Relaxed structures: I4/mcm Fe2B(001) on P42/mnm MoO2(001)

1 cell of Fe2B(001) on 1 of MoO2(001), with [100] along [100]; the film is strained by −3.3% and −3.3% in the plane and +3.7% along its normal. The learned potential PET-MAD placed the film on the substrate, for up to three pairs of terminations. DFT then relaxed up to 6 Å on each side of the interface, with the rest of the substrate held and the rest of the film rigid, and the same atoms of each slab alone.

The interface (12 B, 24 Fe, 9 Mo and 18 O atoms), relaxed in r2SCAN+rVV10:
63
Lattice="4.912 0 0 0 4.912 0 0 0 38.4" pbc="T T F"
O 3.607 3.607 6.848
O 1.306 1.305 6.855
Mo 4.91 4.91 7.1
Mo 2.455 2.452 8.208
O 3.824 1.087 8.255
O 1.086 3.823 8.251
O 1.378 1.375 9.537
O 3.535 3.534 9.536
Mo 0 4.91 9.544
Mo 2.457 2.454 10.771
O 1.057 3.852 10.949
O 3.851 1.058 10.951
Mo 0 0 12.358
O 1.382 1.382 12.358
O 3.53 3.53 12.358
O 3.828 1.07 13.676
O 1.101 3.823 13.656
Mo 2.467 2.446 13.763
Mo 0.016 4.891 14.878
O 1.366 1.353 15.058
O 3.576 3.512 15.071
Mo 2.458 2.426 16.306
O 3.877 0.991 16.398
O 1.092 3.855 16.36
Mo 4.91 4.864 17.747
O 1.347 1.543 17.841
O 3.558 3.299 17.935
Fe 4.43 2.135 19.41
Fe 2.052 2.946 19.441
Fe 1.375 0.586 19.581
Fe 3.631 4.667 19.655
B 0.471 3.831 20.483
B 2.936 1.376 20.757
Fe 4.609 0.515 21.714
Fe 1.264 2.237 21.688
Fe 3.793 3.014 21.693
Fe 2.073 4.602 21.722
B 2.921 1.361 22.71
B 0.464 3.813 22.895
Fe 1.299 0.557 23.883
Fe 4.538 2.168 23.88
Fe 2.113 2.974 23.875
Fe 3.725 4.648 23.873
B 2.921 1.358 24.958
B 0.465 3.814 24.958
Fe 4.556 0.538 26.053
Fe 1.285 2.179 26.053
Fe 3.741 2.994 26.053
Fe 2.1 4.635 26.053
B 2.921 1.358 27.148
B 0.465 3.814 27.148
Fe 1.285 0.538 28.243
Fe 4.556 2.179 28.243
Fe 2.1 2.994 28.243
Fe 3.741 4.635 28.243
B 2.921 1.358 29.338
B 0.465 3.814 29.338
Fe 4.556 0.538 30.433
Fe 1.285 2.179 30.433
Fe 3.741 2.994 30.433
Fe 2.1 4.635 30.433
B 2.921 1.358 31.529
B 0.465 3.814 31.529

The strained slab of I4/mcm Fe2B(001) alone (12 B and 24 Fe atoms), relaxed in r2SCAN+rVV10:
36
Lattice="4.912 0 0 0 4.912 0 0 0 25.6" pbc="T T F"
Fe 1.348 0.456 6.811
Fe 4.529 2.185 6.812
Fe 2.073 2.912 6.812
Fe 3.802 4.642 6.811
B 2.938 1.321 7.92
B 0.482 3.777 7.919
Fe 4.573 0.499 8.995
Fe 1.303 2.143 8.995
Fe 3.76 2.956 8.995
Fe 2.116 4.598 8.995
B 2.938 1.321 10.077
B 0.482 3.777 10.078
Fe 1.304 0.499 11.17
Fe 4.572 2.143 11.17
Fe 2.116 2.955 11.17
Fe 3.76 4.599 11.17
B 2.938 1.321 12.252
B 0.482 3.777 12.252
Fe 4.574 0.5 13.348
Fe 1.302 2.141 13.348
Fe 3.758 2.957 13.348
Fe 2.118 4.597 13.348
B 2.938 1.321 14.443
B 0.482 3.777 14.443
Fe 1.302 0.5 15.538
Fe 4.574 2.141 15.538
Fe 2.118 2.957 15.538
Fe 3.758 4.597 15.538
B 2.938 1.321 16.633
B 0.482 3.777 16.633
Fe 4.574 0.5 17.728
Fe 1.302 2.141 17.728
Fe 3.758 2.957 17.728
Fe 2.118 4.597 17.728
B 2.938 1.321 18.823
B 0.482 3.777 18.823

The interface (12 B, 24 Fe, 9 Mo and 18 O atoms), relaxed in r2SCAN+rVV10:
63
Lattice="4.912 0 0 0 4.912 0 0 0 38.4" pbc="T T F"
O 1.306 1.305 6.734
O 3.607 3.607 6.727
Mo 4.91 4.91 6.98
O 3.824 1.087 8.135
Mo 2.455 2.452 8.087
O 1.086 3.823 8.13
O 1.378 1.375 9.417
O 3.535 3.534 9.416
Mo 0 4.91 9.423
Mo 2.457 2.454 10.651
O 3.851 1.058 10.83
O 1.057 3.852 10.829
Mo 0 0 12.238
O 1.382 1.382 12.238
O 3.53 3.53 12.238
O 3.829 1.077 13.549
O 1.09 3.819 13.538
Mo 2.461 2.447 13.626
Mo 0.002 4.894 14.758
O 1.366 1.347 14.916
O 3.56 3.537 14.912
Mo 2.46 2.433 16.14
O 3.907 1.014 16.283
O 1.071 3.866 16.284
O 1.555 1.435 17.641
O 3.579 3.372 17.61
Mo 0.174 0.13 17.668
B 4.186 2.82 18.729
Fe 1.001 1.85 19.567
Fe 2.523 3.726 19.628
Fe 3.4 1.114 19.713
Fe 0.208 4.371 19.827
B 4.218 2.747 20.604
B 1.78 0.301 20.902
Fe 0.121 1.16 21.865
Fe 2.652 1.964 21.855
Fe 0.929 3.505 21.911
Fe 3.45 4.334 21.855
B 1.785 0.283 22.853
B 4.237 2.742 23.087
Fe 3.397 1.088 24.041
Fe 0.984 1.9 24.041
Fe 2.59 3.582 24.044
Fe 0.163 4.399 24.05
B 1.786 0.284 25.125
B 4.242 2.74 25.125
Fe 0.15 1.104 26.221
Fe 2.606 1.919 26.221
Fe 0.965 3.56 26.221
Fe 3.421 4.375 26.221
B 1.786 0.284 27.316
B 4.242 2.74 27.316
Fe 3.421 1.104 28.411
Fe 0.965 1.919 28.411
Fe 2.606 3.56 28.411
Fe 0.15 4.375 28.411
B 1.786 0.284 29.506
B 4.242 2.74 29.506
Fe 0.15 1.104 30.601
Fe 2.606 1.919 30.601
Fe 0.965 3.56 30.601
Fe 3.421 4.375 30.601
B 1.786 0.284 31.696

The strained slab of I4/mcm Fe2B(001) alone (12 B and 24 Fe atoms), relaxed in r2SCAN+rVV10:
36
Lattice="4.912 0 0 0 4.912 0 0 0 26.88" pbc="T T F"
B 4.223 2.689 7.235
Fe 3.329 1.047 7.985
Fe 0.953 1.795 7.985
Fe 2.581 3.584 7.984
Fe 0.205 4.332 7.985
B 4.223 2.689 9.054
B 1.767 0.233 9.2
Fe 0.114 1.075 10.181
Fe 2.608 1.886 10.181
Fe 0.926 3.492 10.181
Fe 3.42 4.304 10.181
B 1.767 0.233 11.198
B 4.223 2.689 11.33
Fe 3.391 1.046 12.354
Fe 0.954 1.857 12.354
Fe 2.58 3.521 12.354
Fe 0.143 4.332 12.354
B 1.767 0.234 13.44
B 4.223 2.689 13.44
Fe 0.132 1.054 14.535
Fe 2.588 1.869 14.535
Fe 0.947 3.51 14.535
Fe 3.403 4.325 14.535
B 1.767 0.234 15.63
B 4.223 2.689 15.63
Fe 3.403 1.054 16.725
Fe 0.947 1.869 16.725
Fe 2.588 3.51 16.725
Fe 0.132 4.325 16.725
B 1.767 0.234 17.82
B 4.223 2.689 17.82
Fe 0.132 1.054 18.916
Fe 2.588 1.869 18.916
Fe 0.947 3.51 18.916
Fe 3.403 4.325 18.916
B 1.767 0.234 20.011

The interface (12 B, 24 Fe, 9 Mo and 18 O atoms), relaxed in r2SCAN+rVV10:
63
Lattice="4.912 0 0 0 4.912 0 0 0 38.4" pbc="T T F"
O 1.306 1.305 7.124
O 3.607 3.607 7.116
Mo 4.91 4.91 7.369
O 3.824 1.087 8.524
Mo 2.455 2.452 8.477
O 1.086 3.823 8.519
O 1.378 1.375 9.806
O 3.535 3.534 9.805
Mo 0 4.91 9.812
Mo 2.457 2.454 11.04
O 3.851 1.058 11.219
O 1.057 3.852 11.218
Mo 0 0 12.627
O 1.382 1.382 12.627
O 3.53 3.53 12.627
O 3.825 1.088 13.932
O 1.084 3.828 13.933
Mo 2.457 2.455 14.028
Mo 4.909 0.003 15.168
O 1.36 1.362 15.294
O 3.55 3.551 15.294
Mo 2.458 2.454 16.52
O 1.029 3.883 16.628
O 3.875 1.037 16.703
O 1.326 1.575 17.963
O 3.337 3.587 17.963
Mo 0.054 4.858 18.13
B 0.782 1.803 19.225
B 3.11 4.129 19.225
Fe 1.579 0.105 20.347
Fe 4.013 0.899 20.345
Fe 4.807 3.333 20.347
Fe 2.338 2.574 20.44
B 0.713 1.723 21.503
B 3.189 4.199 21.504
Fe 4.814 0.098 22.55
Fe 2.356 0.915 22.539
Fe 3.997 2.555 22.539
Fe 1.532 3.379 22.569
B 0.719 1.733 23.62
B 3.178 4.192 23.62
Fe 1.541 0.099 24.714
Fe 3.997 0.914 24.714
Fe 2.356 2.555 24.714
Fe 4.812 3.37 24.714
B 0.721 1.735 25.809
B 3.177 4.191 25.809
Fe 4.812 0.099 26.904
Fe 2.356 0.914 26.904
Fe 3.997 2.555 26.904
Fe 1.541 3.37 26.904
B 0.721 1.735 27.999
B 3.177 4.191 27.999
Fe 1.541 0.099 29.094
Fe 3.997 0.914 29.094
Fe 2.356 2.555 29.094
Fe 4.812 3.37 29.094
B 0.721 1.735 30.189
B 3.177 4.191 30.189
Fe 4.812 0.099 31.284
Fe 2.356 0.914 31.284
Fe 3.997 2.555 31.284
Fe 1.541 3.37 31.284

The strained slab of I4/mcm Fe2B(001) alone (12 B and 24 Fe atoms), relaxed in r2SCAN+rVV10:
36
Lattice="4.912 0 0 0 4.912 0 0 0 25.6" pbc="T T F"
B 0.694 1.759 7.142
B 3.15 4.215 7.142
Fe 1.522 0.131 7.879
Fe 3.978 0.931 7.879
Fe 2.322 2.587 7.879
Fe 4.778 3.387 7.879
B 0.694 1.76 9.027
B 3.15 4.216 9.027
Fe 4.785 0.124 10.075
Fe 2.329 0.939 10.075
Fe 3.97 2.58 10.075
Fe 1.515 3.395 10.075
B 0.694 1.76 11.167
B 3.15 4.216 11.167
Fe 1.514 0.124 12.252
Fe 3.97 0.939 12.252
Fe 2.329 2.58 12.252
Fe 4.785 3.395 12.252
B 0.694 1.76 13.348
B 3.15 4.216 13.348
Fe 4.785 0.124 14.443
Fe 2.329 0.939 14.443
Fe 3.97 2.58 14.443
Fe 1.514 3.395 14.443
B 0.694 1.76 15.538
B 3.15 4.216 15.538
Fe 1.514 0.124 16.633
Fe 3.97 0.939 16.633
Fe 2.329 2.58 16.633
Fe 4.785 3.395 16.633
B 0.694 1.76 17.728
B 3.15 4.216 17.728
Fe 4.785 0.124 18.823
Fe 2.329 0.939 18.823
Fe 3.97 2.58 18.823
Fe 1.514 3.395 18.823
